Relaxed structures: amorphous Si40Al31Hf29 oxynitride with 10% N

A learned potential made each cell by melting and quenching, and DFT then relaxed it at 0 K.

A cell of the glass, with its volume free (Al11Hf11N7O58Si15), relaxed in r2SCAN+rVV10:
102
Lattice="10.7653 0 0 0 10.7653 0 0 0 10.7653" pbc="T T T"
Al 3.009 8.713 0.024
Hf 1.848 3.297 0.096
Al 6.338 3.879 0.139
O 7.291 8.538 0.094
O 5.451 5.471 0.157
O 10.194 3.432 0.283
O 9.782 7.791 0.548
Al 8.818 9.296 0.492
O 1.868 7.562 0.645
O 4.519 9.549 0.654
O 7.776 2.903 1.082
O 3.212 4.337 1.08
O 8.453 5.411 1.212
Si 9.066 3.927 1.34
Si 0.445 7.637 1.358
O 4.668 1.519 1.474
Al 4.604 5.311 1.785
O 5.556 3.757 1.918
Si 4.668 10.636 1.877
O 1.728 2.479 2.054
O 8.706 9.918 2.12
O 0.332 6.279 2.271
O 5.262 6.804 2.422
O 0.408 8.93 2.351
Hf 6.532 1.981 2.525
N 6.195 10.714 2.537
Hf 3.596 2.79 2.714
O 10.625 0.704 2.768
O 9.84 3.769 2.775
O 3.351 10.605 2.815
Si 10.116 9.981 2.942
O 3.674 4.812 3.494
O 7.297 8.216 3.68
Al 7.471 10.226 3.706
O 8.01 1.298 3.84
Hf 10.563 5.312 3.792
Si 5.784 7.354 3.821
Hf 0.69 2.057 3.905
O 5.292 2.208 4.154
O 1.303 4.104 4.33
Al 2.593 10.429 4.343
O 7.634 3.781 4.357
O 2.747 2.073 4.466
O 4.774 8.343 4.536
O 2.033 8.812 4.515
N 9.451 9.527 4.488
Si 2.651 4.967 4.739
O 9.343 6.647 4.716
Si 8.578 8.084 4.7
O 6.251 6.217 4.842
O 1.732 6.338 4.893
Si 8.367 2.448 4.96
N 1.085 0.415 5.247
O 9.931 2.627 5.171
Al 7.006 4.907 5.544
N 6.747 10.317 5.501
Si 1.757 7.795 5.698
O 3.848 10.638 5.74
Hf 5.574 1.175 5.788
Al 10.599 10.015 5.975
O 3.45 4.546 6.054
Al 4.242 8.851 6.098
O 7.495 2.134 6.344
O 8.07 8.09 6.292
O 0.271 8.191 6.369
Hf 2.371 1.449 6.582
O 2.951 7.873 6.749
O 6.015 4.217 6.844
O 8.314 5.057 6.768
Si 6.984 9.327 6.83
O 0.336 5.43 6.978
O 1.357 3 7.121
Hf 9.577 6.653 7.089
Si 4.431 4.022 7.246
O 5.509 8.73 7.291
N 4.371 2.258 7.369
O 9.814 10.657 7.376
Si 0.581 4.149 7.935
O 2.018 0.208 8.029
Hf 7.734 3.463 8.057
O 9.851 3.518 8.329
N 7.46 9.824 8.342
O 4.169 4.945 8.516
Si 8.808 10.743 8.636
O 9.281 6.785 8.94
O 8.468 1.626 8.964
O 5.051 0.186 9.073
Si 4.607 1.74 9.097
O 6.411 7.019 9.06
O 1.308 4.46 9.33
Al 4.859 6.247 9.425
Hf 5.793 9.079 9.518
Si 1.992 0.644 9.593
O 5.847 2.732 9.586
Al 9.923 2.333 9.705
O 7.562 4.567 9.685
O 4.06 7.812 9.671
O 0.671 1.569 9.93
N 3.116 1.93 9.902
O 9.433 10.392 10.089
Hf 7.953 6.592 10.359
O 2.04 10.094 10.469

A cell of the glass, with its volume free (Al12Hf10N6O57Si14), relaxed in r2SCAN+rVV10:
99
Lattice="10.6889 0 0 0 10.6889 0 0 0 10.6889" pbc="T T T"
O 5.961 4.236 0.027
O 1.718 1.686 0.234
Si 0.429 0.668 0.451
Al 8.533 7.98 0.55
O 0.386 3.935 0.56
O 7.154 6.87 0.705
O 10.003 7.082 1.247
O 8.678 9.562 1.309
O 7.818 1.466 1.36
O 3.286 3.953 1.403
N 4.601 6.414 1.527
N 4.922 9.927 1.523
Hf 6.443 5.276 1.64
O 2.345 8.793 1.68
Al 2.28 2.582 1.752
O 1.804 6.025 1.799
Hf 10.353 5.189 1.892
O 0.019 0.596 1.989
Si 3.306 5.394 2.086
O 8.431 4.727 2.329
O 3.27 1.356 2.391
Si 4.523 0.451 2.71
Hf 0.999 7.726 2.667
Al 9.484 10.267 2.671
Si 7.395 1.475 2.9
Hf 4.176 8.441 2.859
O 5.797 1.391 3.089
O 1.106 2.996 3.055
N 6.277 4.74 3.633
O 10.371 9.04 3.588
O 8.133 0.147 3.662
O 3.635 5.26 3.722
O 0.176 5.945 3.662
Si 7.877 4.243 3.905
O 4.144 10.108 3.924
N 8.096 2.588 3.97
O 2.481 7.726 3.984
O 5.581 7.72 4.11
Si 0.962 2.441 4.571
Si 4.923 4.796 4.611
O 10.553 1.285 4.914
O 8.726 5.053 4.977
O 2.304 1.757 5.297
Al 10.396 5.357 5.271
Al 10.498 9.146 5.335
O 4.617 3.471 5.427
Hf 8.585 1.201 5.49
O 0.645 3.757 5.508
Si 5.532 7.647 5.706
O 0.016 7.4 5.786
O 1.444 9.553 5.834
O 5.349 5.908 5.934
Hf 2.363 7.539 6.022
O 9.111 9.868 6.085
Al 3.696 2.406 6.363
O 2.335 5.611 6.371
O 4.16 8.162 6.379
Al 1.999 0.37 6.465
O 6.919 1.831 6.507
O 6.729 8.264 6.553
O 10.571 5.358 7.125
O 3.573 0.829 7.249
O 9.177 2.373 7.204
Al 1.387 4.264 7.165
O 7.593 4.455 7.402
Si 10.621 6.99 7.442
Si 7.605 2.837 7.579
O 2.703 3.161 7.627
Al 5.43 5.312 7.65
Hf 8.103 9.033 7.771
O 1.042 0.774 7.913
N 9.111 7.314 8.002
N 1.417 7.589 7.994
O 5.259 3.667 8.115
O 8.773 0.187 8.437
Al 10.16 1.469 8.42
Al 8.235 5.738 8.452
O 3.955 6.056 8.575
O 0.407 3.14 8.65
O 6.497 6.238 8.756
Si 2.39 6.581 8.93
Hf 2.747 1.611 9.045
O 7.21 2.489 9.169
O 1.49 5.248 9.257
Si 5.687 3.089 9.576
Si 0.144 4.339 9.708
O 9.377 5.05 9.651
O 5.285 8.695 9.791
O 8.002 8.902 9.806
O 6.136 0.349 9.988
O 4.378 2.23 9.962
O 3.405 10.385 9.961
O 9.929 1.327 10.233
Hf 5.101 6.875 10.172
O 2.885 7.507 10.182
Hf 8.053 0.242 10.419
O 0.759 9.909 10.488
Si 4.963 10.106 10.536
Al 2.297 9.134 10.635

A cell of the glass, with its volume free (Al11Hf11N7O58Si15), relaxed in r2SCAN+rVV10:
102
Lattice="10.7968 0 0 0 10.7968 0 0 0 10.7968" pbc="T T T"
O 4.243 1.894 0.043
O 2.889 3.995 0.14
O 7.211 5.221 0.122
Hf 6.312 7.128 0.184
Al 9.619 8.338 0.232
Si 10.707 5.477 0.435
Si 3.694 9.438 0.478
Al 2.537 2.273 0.564
O 4.394 6.142 0.71
O 2.473 8.429 0.772
Si 7.164 3.826 0.919
Al 2.747 6.763 0.861
N 6.497 0.761 1.1
O 10.305 6.914 1.217
O 9.972 9.728 1.275
O 1.71 0.768 1.579
O 5.699 3.584 1.558
O 10.773 4.433 1.729
Al 5.126 1.788 1.841
O 4.112 10.036 1.921
O 8.251 3.582 2.057
Hf 3.99 4.569 2.136
O 6.478 7.168 2.134
N 3.346 2.534 2.354
O 2.48 5.939 2.356
Si 7.179 0.644 2.6
O 8.925 0.844 2.738
Si 9.546 4.164 2.813
Si 9.284 9.851 2.765
Si 2.35 1.331 3.014
Al 10.11 6.9 3.046
O 7.556 9.861 2.961
O 9.058 8.237 3.251
N 5.988 1.388 3.479
O 9.187 5.549 3.514
Si 3.838 9.664 3.517
Hf 6.897 8.037 3.824
O 2.612 8.631 3.831
O 10.601 10.213 3.771
O 3.143 0.28 3.982
Al 10.12 1.258 4.034
O 1.095 1.804 3.971
O 9.887 3.137 4.004
O 4.558 5.186 3.967
O 0.637 7.251 4.106
O 5.165 9.01 4.121
Hf 2.497 6.286 4.387
Al 0.963 8.992 4.505
O 1.871 4.504 4.586
O 6.846 6.395 5.121
Al 5.986 1.825 5.19
Al 1.144 3.127 5.238
Al 5.847 4.896 5.203
O 6.891 3.415 5.302
O 9.302 1.312 5.557
O 7.586 8.754 5.692
O 4.435 2.343 5.812
Hf 8.854 3.131 6.112
O 6.656 0.558 6.215
O 3.007 6.738 6.192
O 0.781 9.287 6.157
O 10.77 3.593 6.449
O 1.896 2.039 6.513
Si 7.332 10.001 6.698
Si 3.454 1.636 6.839
O 5.274 5.167 6.815
O 3.759 0.082 7.104
Hf 7.398 6.934 7.07
O 8.137 4.969 7.253
O 8.773 10.295 7.428
O 9.122 7.575 7.573
Si 2.772 7.038 7.749
Hf 10.696 8.768 7.793
O 6.403 9.166 7.8
O 1.239 7.302 8.096
O 3.695 8.304 8.114
Hf 0.587 2.426 8.174
N 9.145 2.381 8.15
O 3.55 2.291 8.357
Si 5.045 5.258 8.382
N 0.189 0.293 8.54
Si 9.314 0.661 8.464
Hf 4.661 9.869 8.529
O 1.386 4.124 8.68
N 3.46 5.765 8.771
O 6.205 6.383 8.816
O 5.852 1.073 9.075
O 5.445 3.821 9.137
Hf 8.312 4.25 9.138
Si 4.803 2.311 9.368
Si 2.336 4.871 9.669
O 8.628 0.284 9.872
O 0.031 8.871 9.888
N 9.842 4.97 9.964
O 2.988 10.39 10.116
O 1.227 1.899 10.2
Al 7.183 1.055 10.336
O 7.524 2.815 10.471
O 5.021 8.864 10.506
Hf 0.889 10.658 10.498
O 7.998 8.007 10.613
O 1.458 5.945 10.664

A cell of the glass, with its volume free (Al12Hf10N6O59Si15), relaxed in r2SCAN+rVV10:
102
Lattice="10.8482 0 0 0 10.8482 0 0 0 10.8482" pbc="T T T"
O 3.565 1.697 0.01
O 0.705 2.865 0.144
O 9.862 5.001 0.21
Si 0.6 4.494 0.285
O 8.596 7.175 0.344
O 0.343 7.677 0.464
Si 10.342 1.829 0.577
O 1.801 9.7 0.644
Si 8.139 8.709 0.725
O 6.796 5.462 0.816
Al 2.037 7.893 0.864
O 9.372 9.705 0.907
O 5.085 10.396 1.002
O 9.092 2.636 1.165
Al 8.603 5.592 1.343
Hf 2.392 0.685 1.353
Al 0.144 9.487 1.372
Hf 5.039 2.336 1.53
N 0.287 0.805 1.766
N 4.707 4.221 1.826
O 1.161 4.797 1.793
O 7.257 8.727 2.113
O 6.833 2.033 2.217
O 2.511 6.908 2.322
O 5.166 7.412 2.537
Si 8.227 2.789 2.556
Hf 2.926 4.328 2.741
O 9.607 6.281 2.667
O 3.14 10.278 2.706
N 3.117 2.228 2.762
Hf 5.987 5.512 2.796
N 7.934 4.423 2.865
O 0.786 8.722 2.892
Hf 5.116 9.542 2.907
Hf 0.536 6.693 3.407
Al 10.694 1.314 3.584
Al 3.756 7.093 3.595
O 9.205 2.152 3.667
Al 7.659 8.111 3.713
O 5.655 0.365 3.92
O 4.251 5.475 4.007
O 9.259 8.612 4.054
O 7.305 6.49 4.164
O 1.707 5.01 4.306
Al 8.753 5.426 4.254
O 3.873 8.634 4.365
Hf 2.076 9.59 4.436
Al 2.773 1.893 4.593
O 6.467 9.023 4.599
O 10.824 10.658 4.578
O 0.948 2.18 4.712
O 8.223 0.054 4.939
O 10.283 6.144 5.031
Si 9.465 9.861 5.016
O 1.754 7.515 5.051
Si 6.623 10.589 5.07
O 2.906 0.308 5.173
N 3.255 3.282 5.783
Si 2.135 4.567 5.811
O 8.652 4.656 5.916
Al 0.544 2.311 6.478
O 9.562 9.244 6.498
O 0.711 4.116 6.576
O 1.619 9.279 6.613
O 6.215 10.833 6.578
O 5.846 4.036 6.702
Al 10.263 5.497 6.699
O 2.646 5.809 6.745
Si 1.821 7.5 6.717
Si 4.431 3.327 7.018
O 1.557 1.174 7.323
O 9.888 2.067 7.293
O 0.492 6.907 7.486
Hf 7.668 4.24 7.597
O 4.872 1.898 7.755
O 3.117 7.734 7.847
Si 1.489 10.496 7.751
Al 6.407 0.927 7.97
Si 9.509 9.53 8.074
O 7.637 2.267 8.317
O 9.399 5.319 8.258
O 8.427 10.79 8.272
Si 9.091 1.435 8.518
O 3.689 3.816 8.462
O 0.08 10.201 8.503
O 2.66 10.165 8.836
O 9.252 8.228 8.915
Hf 2.975 5.766 8.979
O 6.829 5.167 9.093
Si 3.397 8.764 9.116
O 4.921 9.082 9.423
Al 4.459 2.314 9.469
O 5.813 0.662 9.613
Hf 10.198 6.663 9.731
N 1.255 5.384 9.871
O 9.779 1.371 9.959
O 4.5 5.647 10.21
O 2.914 7.678 10.221
O 5.645 3.241 10.446
Si 5.916 4.906 10.391
Si 5.748 10.087 10.401
O 7.17 9.376 10.468

A cell of the glass, with its volume free (Al10Hf11N6O56Si14), relaxed in r2SCAN+rVV10:
97
Lattice="10.7755 0 0 0 10.7755 0 0 0 10.7755" pbc="T T T"
O 0.519 2.442 0.026
Si 6.341 3.079 0.043
Hf 3.024 8.005 0.003
O 3.042 1.261 0.218
O 7.828 8.841 0.188
O 5.517 4.494 0.339
O 9.072 6.454 0.302
Al 5.996 8.942 0.421
O 5.418 10.578 0.395
O 0.851 7.937 0.499
O 3.304 6.124 0.814
O 8.868 1.162 1.174
Si 0.279 3.295 1.442
Al 8.934 10.053 1.413
O 1.274 4.508 1.49
O 6.718 2.829 1.612
O 9.492 3.815 1.575
O 3.244 9.022 1.633
Al 9.068 5.638 1.82
O 5.795 8.224 2.068
Al 0.377 7.861 2.204
Al 8.329 2.464 2.253
O 10.069 9.149 2.292
O 7.47 5.556 2.386
O 7.541 10.186 2.433
O 0.47 2.188 2.583
Hf 5.793 4.724 2.593
Hf 2.535 5.354 2.815
O 3.918 3.559 2.86
O 10.195 6.443 2.929
Si 6.701 9.07 3.146
N 1.836 7.322 3.284
Hf 3.871 8.186 3.303
N 4.43 6.093 3.428
O 5.386 9.87 3.83
O 8.251 2.656 3.913
O 0.928 0.012 3.953
Si 0.97 1.625 3.987
Si 3.942 2.681 4.243
O 7.379 8.065 4.163
O 2.536 1.894 4.303
N 5.326 1.816 4.58
O 6.213 4.355 4.622
N 1.442 4.911 4.622
Hf 0.409 6.653 4.758
O 3.033 9.47 4.838
Si 5.743 0.255 4.955
Al 6.96 2.712 5.035
O 7.35 0.285 5.135
O 0.043 2.061 5.22
Si 1.537 9.972 5.185
O 4.805 7.759 5.305
O 0.513 8.763 5.438
O 3.783 3.813 5.472
Hf 4.925 5.765 5.477
Al 7.736 7.566 5.729
O 9.394 6.997 5.845
Si 2.332 4.488 6.007
Al 4.179 9.076 6.181
O 5.228 10.426 6.395
O 1.757 0.063 6.612
N 3.154 5.867 6.624
O 6.611 6.49 6.584
O 7.456 2.318 6.776
O 8.038 8.901 6.865
Hf 7.963 0.155 7.04
O 1.598 3.458 7.015
Hf 0.476 1.826 7.098
O 0.852 7.032 7.139
Hf 10.061 8.49 7.132
O 9.949 10.679 7.154
O 3.059 8.6 7.445
Si 2.413 7.03 7.574
O 8.041 4.876 7.948
Al 8.122 3.207 8.148
Si 6.841 5.908 8.127
O 9.748 2.463 8.321
Al 2.46 10.395 8.27
O 5.402 5.271 8.515
O 1.555 1.222 8.829
O 4 0.049 8.914
O 7.891 0.432 9.021
O 2.669 6.612 9.132
O 7.332 7.088 9.107
N 9.843 8.201 9.169
O 1.63 9.317 9.42
O 2.74 3.566 9.749
O 7.731 2.988 9.926
Hf 3.922 5.128 9.911
Hf 9.32 1.268 10
O 5.303 2.13 10.041
Si 2.029 2.164 10.104
Si 8.528 7.588 10.087
O 4.885 8.02 10.208
Si 0.209 8.946 10.151
Si 4.478 0.732 10.297
O 10.238 10.325 10.658

A cell of the glass, with its volume free (Al12Hf10N6O57Si14), relaxed in r2SCAN+rVV10:
99
Lattice="10.791 0 0 0 10.791 0 0 0 10.791" pbc="T T T"
Hf 6.026 9.695 0.058
O 5.796 3.145 0.206
Si 9.705 10.193 0.341
O 9.479 8.611 0.443
O 1.755 6.305 0.577
Al 7.367 3.821 0.656
Al 2.869 5.056 0.906
N 6.626 7.873 0.942
O 8.505 2.716 1.213
O 1.858 3.634 1.206
O 6.775 0.243 1.275
Si 9.892 1.997 1.326
O 9.781 0.393 1.63
Hf 2.924 10.127 1.561
O 1.469 8.58 1.709
O 8.726 6.455 1.782
O 2.195 1.002 2.014
Hf 5.226 6.536 1.96
O 6.752 4.674 2.097
O 4.107 4.754 2.108
Si 7.743 7.639 2.304
Al 1.701 2.537 2.539
Al 5.343 3.625 2.541
Si 5.883 0.48 2.617
O 10.69 2.646 2.61
O 3.544 7.29 2.617
N 4.689 10.084 2.61
O 5.281 1.955 2.753
O 8.294 8.948 3.014
Si 2.066 7.842 3.086
N 6.714 6.987 3.57
O 2.425 9.228 3.854
O 1.192 6.811 3.973
O 6.722 0.203 4.059
O 1.918 2.918 4.239
O 5.675 4.238 4.171
Hf 7.647 5.121 4.153
O 8.337 3.14 4.326
Al 3.989 9.878 4.275
Hf 10.402 3.471 4.504
N 9.712 5.428 4.664
Hf 7.1 8.918 4.665
Hf 8.154 1.204 5.2
O 10.117 1.559 5.221
Si 0.099 6.554 5.226
O 5.055 8.838 5.187
O 3.484 0.435 5.27
O 8.867 10.079 5.25
Al 3.021 2.218 5.503
Si 5.102 4.607 5.649
O 10.277 8.01 5.557
O 4.354 6.009 5.66
O 4.242 3.321 6.081
O 6.698 4.902 6.208
Si 10.032 9.432 6.248
Al 4.359 7.62 6.296
O 0.626 10.335 6.289
O 0.235 3.439 6.456
O 2.68 8.153 6.536
O 7.363 8.238 6.481
Al 2.375 10.566 6.601
Al 0.291 1.585 6.697
O 2.008 1.59 6.789
N 0.845 6.057 6.763
O 7.827 1.003 7.055
Si 0.161 4.662 7.576
Si 1.958 7.112 7.599
O 9.338 4.816 7.71
O 9.425 9.466 7.736
O 5.186 7.736 7.811
Si 6.718 8.154 7.963
O 3.189 10.439 8.109
O 10.346 1.171 8.231
Hf 7.495 4.824 8.16
Al 8.749 0.187 8.32
O 3.121 6.136 8.254
O 7.075 2.933 8.69
O 5.244 4.541 8.742
O 7.463 6.888 8.7
O 1.406 8.009 8.81
O 0.834 4.081 8.896
O 4.681 1.742 8.996
O 6.817 9.436 8.995
Si 3.564 0.586 9.34
Si 5.622 2.977 9.39
Si 4.005 5.437 9.384
Al 0.538 0.909 9.643
O 2.199 1.54 9.697
O 10.196 6.474 9.922
O 8.743 0.141 10.072
O 3.157 4.221 10.082
Al 1.606 3.265 10.226
O 7.81 4.963 10.248
O 0.471 10.17 10.484
Hf 8.443 6.846 10.56
Hf 0.709 7.741 10.62
N 4.056 10.36 10.628
O 0.058 2.197 10.787
O 4.45 6.221 10.755
